Relaxed structures: Fm-3m TiN(100) on I-43m Ca4Al6O13(100)

9 cells of TiN(100) on 1 of Ca4Al6O13(100), with [01-1] along [001]; the film is strained by −2.2% and −2.2% in the plane and +0.9% along its normal. The learned potential PET-MAD placed the film on the substrate, for up to three pairs of terminations. DFT then relaxed up to 6 Å on each side of the interface, with the rest of the substrate held and the rest of the film rigid, and the same atoms of each slab alone.

The interface (30 Al, 20 Ca, 54 N, 65 O and 54 Ti atoms), relaxed in r2SCAN+rVV10:
223
Lattice="8.7841 0 0 0 8.7841 0 0 0 48" pbc="T T F"
O 0.798 2.04 6.621
Ca 3.032 1.887 6.697
Al 0.293 3.564 7.191
O 1.289 4.854 7.623
O 4.991 1.2 7.717
Ca 7.353 1.173 7.82
O 7.483 3.464 7.78
O 5.714 5.687 8.279
O 3.197 3.094 8.445
Al 2.229 4.425 9.026
Al 6.621 4.373 9
Al 4.478 2.107 9.137
Al 4.611 6.43 9.293
O 8.444 0.33 9.468
O 3.149 5.717 9.794
O 5.654 3.172 9.877
O 1.282 3.696 10.322
O 7.582 5.138 10.258
O 3.624 1.178 10.358
O 5.221 7.58 10.381
Ca 1.317 1.418 10.467
Ca 7.533 7.421 10.487
Al 0.001 4.402 11.281
Al 4.389 8.777 11.372
Ca 5.776 3.036 12.14
Ca 2.992 5.713 12.145
O 5.582 0.815 12.343
O 8.02 3.184 12.281
O 0.766 5.644 12.258
O 3.183 7.943 12.327
O 1.229 1.229 12.729
O 7.555 7.555 12.729
Al 2.196 0 13.516
Al 6.588 0 13.516
Al 0 2.196 13.516
O 4.392 4.392 13.516
Al 0 6.588 13.516
O 7.555 1.229 14.303
O 1.229 7.555 14.303
O 3.163 0.787 14.745
O 0.787 3.163 14.745
O 7.997 5.621 14.745
O 5.621 7.997 14.745
Ca 3.043 3.043 14.866
Ca 5.742 5.742 14.866
Al 4.392 0 15.712
Al 0 4.392 15.712
Ca 7.434 1.349 16.558
Ca 1.349 7.434 16.558
O 5.179 1.229 16.679
O 7.555 3.605 16.679
O 1.229 5.179 16.679
O 3.605 7.555 16.679
O 3.163 3.163 17.121
O 5.621 5.621 17.121
O 0 0 17.908
Al 4.392 2.196 17.908
Al 2.196 4.392 17.908
Al 6.588 4.392 17.908
Al 4.392 6.588 17.908
O 5.621 3.163 18.695
O 3.163 5.621 18.695
O 3.605 1.229 19.137
O 1.229 3.605 19.137
O 7.555 5.179 19.137
O 5.179 7.555 19.137
Ca 1.349 1.349 19.258
Ca 7.434 7.434 19.258
Al 4.392 0 20.104
Al 0 4.392 20.104
Ca 5.742 3.043 20.951
Ca 3.043 5.742 20.951
O 5.621 0.787 21.071
O 7.997 3.163 21.071
O 0.787 5.621 21.071
O 3.163 7.997 21.071
O 1.229 1.229 21.513
O 7.555 7.555 21.513
Al 2.196 0 22.3
Al 6.588 0 22.3
Al 0 2.196 22.3
O 4.392 4.392 22.3
Al 0 6.588 22.3
O 7.555 1.229 23.087
O 1.229 7.555 23.087
O 3.199 0.789 23.531
Ca 2.956 3.046 23.545
O 7.97 5.639 23.535
O 5.61 7.927 23.489
O 0.667 3.126 23.632
Ca 5.74 5.701 23.844
Al 4.441 8.761 24.484
Al 8.713 4.435 24.559
Ca 7.606 1.544 25.258
Ca 1.284 7.391 25.293
O 3.629 7.487 25.414
O 5.296 1.141 25.501
O 1.196 5.156 25.492
O 7.453 3.812 25.603
O 3.288 3.347 25.727
O 0.171 0.17 26.292
O 5.689 5.797 26.34
Al 4.292 2.199 26.567
Al 2.179 4.346 26.684
Al 4.146 6.435 26.653
Al 6.53 4.387 27.009
O 5.534 3.032 27.462
O 2.967 5.647 27.555
O 3.685 1.008 27.69
O 1.331 3.254 27.738
Ca 1.411 0.946 27.852
Ca 6.045 0.792 28.041
O 7.57 4.765 28.416
O 7.877 1.882 28.618
Al 8.668 3.433 28.634
N 6.057 0.515 30.484
N 0.249 3.48 30.51
N 0.269 0.506 30.645
N 3.125 0.533 30.648
Ti 7.524 1.926 30.629
N 3.145 3.465 30.647
Ti 7.459 4.984 30.596
N 0.228 6.396 30.631
N 3.15 6.398 30.64
N 6.056 6.404 30.576
N 6.064 3.452 30.658
Ti 4.581 2.019 30.778
Ti 4.598 4.921 30.777
Ti 1.733 4.97 30.788
Ti 1.695 7.838 30.84
Ti 4.59 7.839 30.797
Ti 7.565 7.83 30.795
Ti 1.735 1.994 30.86
N 7.549 1.998 32.747
N 7.534 4.926 32.727
Ti 0.208 0.536 32.842
Ti 6.098 0.562 32.803
N 1.676 2.011 32.805
N 4.614 1.997 32.767
Ti 0.178 3.471 32.797
Ti 3.16 3.469 32.846
Ti 6.101 3.452 32.809
N 1.676 4.913 32.771
N 4.62 4.927 32.763
Ti 0.207 6.372 32.838
Ti 6.096 6.363 32.823
N 7.531 7.848 32.764
N 1.684 7.851 32.795
N 4.62 7.851 32.77
Ti 3.145 0.539 32.865
Ti 3.139 6.378 32.864
N 0.217 0.534 34.947
N 6.077 0.529 34.933
Ti 1.685 1.995 34.885
Ti 4.615 1.993 34.88
Ti 7.535 1.998 34.881
N 0.218 3.46 34.925
N 6.074 3.463 34.936
Ti 1.684 4.935 34.876
Ti 4.611 4.925 34.882
Ti 7.539 4.922 34.88
N 0.214 6.389 34.945
N 6.075 6.391 34.938
Ti 1.687 7.848 34.905
Ti 4.604 7.855 34.885
Ti 7.539 7.853 34.876
N 3.149 0.535 34.958
N 3.146 3.461 34.952
N 3.152 6.388 34.958
N 1.684 1.996 37.02
N 4.612 1.996 37.02
N 7.54 1.996 37.02
N 1.684 4.925 37.02
N 4.612 4.925 37.02
N 7.54 4.925 37.02
N 1.684 7.853 37.02
N 4.612 7.853 37.02
N 7.54 7.853 37.02
Ti 0.219 0.534 37.054
Ti 3.147 0.534 37.054
Ti 6.075 0.534 37.054
Ti 0.219 3.462 37.054
Ti 3.147 3.462 37.054
Ti 6.075 3.462 37.054
Ti 0.219 6.39 37.054
Ti 3.147 6.39 37.054
Ti 6.075 6.39 37.054
Ti 1.68 1.996 39.143
Ti 4.608 1.996 39.143
Ti 7.536 1.996 39.143
Ti 1.68 4.924 39.143
Ti 4.608 4.924 39.143
Ti 7.536 4.924 39.143
Ti 1.68 7.852 39.143
Ti 4.608 7.852 39.143
Ti 7.536 7.852 39.143
N 0.218 0.532 39.166
N 3.146 0.532 39.166
N 6.074 0.532 39.166
N 0.218 3.46 39.166
N 3.146 3.46 39.166
N 6.074 3.46 39.166
N 0.218 6.388 39.166
N 3.146 6.388 39.166
N 6.074 6.388 39.166
Ti 0.218 0.531 41.168
Ti 3.147 0.531 41.168
Ti 6.074 0.531 41.168
Ti 0.218 3.459 41.168
Ti 3.147 3.459 41.168
Ti 6.074 3.459 41.168
Ti 0.218 6.388 41.168
Ti 3.147 6.388 41.168
Ti 6.074 6.388 41.168
N 1.683 1.997 41.376
N 4.611 1.997 41.376
N 7.539 1.997 41.376
N 1.683 4.925 41.376
N 4.611 4.925 41.376
N 7.539 4.925 41.376
N 1.683 7.853 41.376
N 4.611 7.853 41.376
N 7.539 7.853 41.376

The strained slab of Fm-3m TiN(100) alone (54 N and 54 Ti atoms), relaxed in r2SCAN+rVV10:
108
Lattice="8.7841 0 0 0 8.7841 0 0 0 24" pbc="T T F"
N 0.208 0.535 6.624
N 3.136 0.535 6.624
N 6.064 0.535 6.624
N 0.208 3.463 6.624
N 3.136 3.463 6.624
N 6.064 3.463 6.624
N 0.208 6.391 6.624
N 3.136 6.391 6.624
N 6.064 6.391 6.624
Ti 1.672 1.999 6.818
Ti 4.6 1.999 6.818
Ti 7.528 1.999 6.818
Ti 1.672 4.927 6.818
Ti 4.6 4.927 6.818
Ti 7.528 4.927 6.818
Ti 1.672 7.855 6.818
Ti 4.6 7.855 6.818
Ti 7.528 7.855 6.818
N 1.672 1.999 8.801
N 4.6 1.999 8.801
N 7.528 1.999 8.801
N 1.672 4.927 8.801
N 4.6 4.927 8.801
N 7.528 4.927 8.801
N 1.672 7.855 8.801
N 4.6 7.855 8.801
N 7.528 7.855 8.801
Ti 0.208 0.535 8.868
Ti 3.136 0.535 8.868
Ti 6.064 0.535 8.868
Ti 0.208 3.463 8.868
Ti 3.136 3.463 8.868
Ti 6.064 3.463 8.868
Ti 0.208 6.391 8.868
Ti 3.136 6.391 8.868
Ti 6.064 6.391 8.868
Ti 1.672 1.999 10.912
Ti 4.6 1.999 10.912
Ti 7.528 1.999 10.912
Ti 1.672 4.927 10.912
Ti 4.6 4.927 10.912
Ti 7.528 4.927 10.912
Ti 1.672 7.855 10.912
Ti 4.6 7.855 10.912
Ti 7.528 7.855 10.912
N 0.208 0.535 10.975
N 3.136 0.535 10.975
N 6.064 0.535 10.976
N 0.208 3.463 10.975
N 3.136 3.463 10.975
N 6.064 3.463 10.976
N 0.208 6.391 10.976
N 3.136 6.391 10.976
N 6.064 6.391 10.975
Ti 0.208 0.536 13.085
Ti 3.136 0.536 13.085
Ti 6.064 0.536 13.085
N 1.673 1.998 13.052
N 4.601 1.998 13.052
N 7.529 1.998 13.052
Ti 0.208 3.464 13.085
Ti 3.136 3.464 13.085
Ti 6.064 3.464 13.085
N 1.673 4.926 13.052
N 4.601 4.926 13.052
N 7.529 4.926 13.052
Ti 0.208 6.392 13.085
Ti 3.136 6.392 13.085
Ti 6.064 6.392 13.085
N 1.673 7.854 13.052
N 4.601 7.854 13.052
N 7.529 7.854 13.052
N 0.207 0.534 15.197
N 3.136 0.534 15.197
N 6.064 0.534 15.197
Ti 1.67 1.998 15.174
Ti 4.598 1.998 15.174
Ti 7.526 1.998 15.174
N 0.207 3.462 15.197
N 3.136 3.462 15.197
N 6.064 3.462 15.197
Ti 1.67 4.926 15.174
Ti 4.598 4.926 15.174
Ti 7.526 4.926 15.174
N 0.207 6.39 15.197
N 3.136 6.39 15.197
N 6.064 6.39 15.197
Ti 1.67 7.854 15.174
Ti 4.598 7.854 15.174
Ti 7.526 7.854 15.174
Ti 0.208 0.533 17.199
Ti 3.136 0.533 17.199
Ti 6.064 0.533 17.199
Ti 0.208 3.461 17.199
Ti 3.136 3.461 17.199
Ti 6.064 3.461 17.199
Ti 0.208 6.389 17.199
Ti 3.136 6.389 17.199
Ti 6.064 6.389 17.199
N 1.672 1.999 17.407
N 4.6 1.999 17.407
N 7.528 1.999 17.407
N 1.672 4.927 17.407
N 4.6 4.927 17.407
N 7.528 4.927 17.407
N 1.672 7.855 17.407
N 4.6 7.855 17.407
N 7.528 7.855 17.407
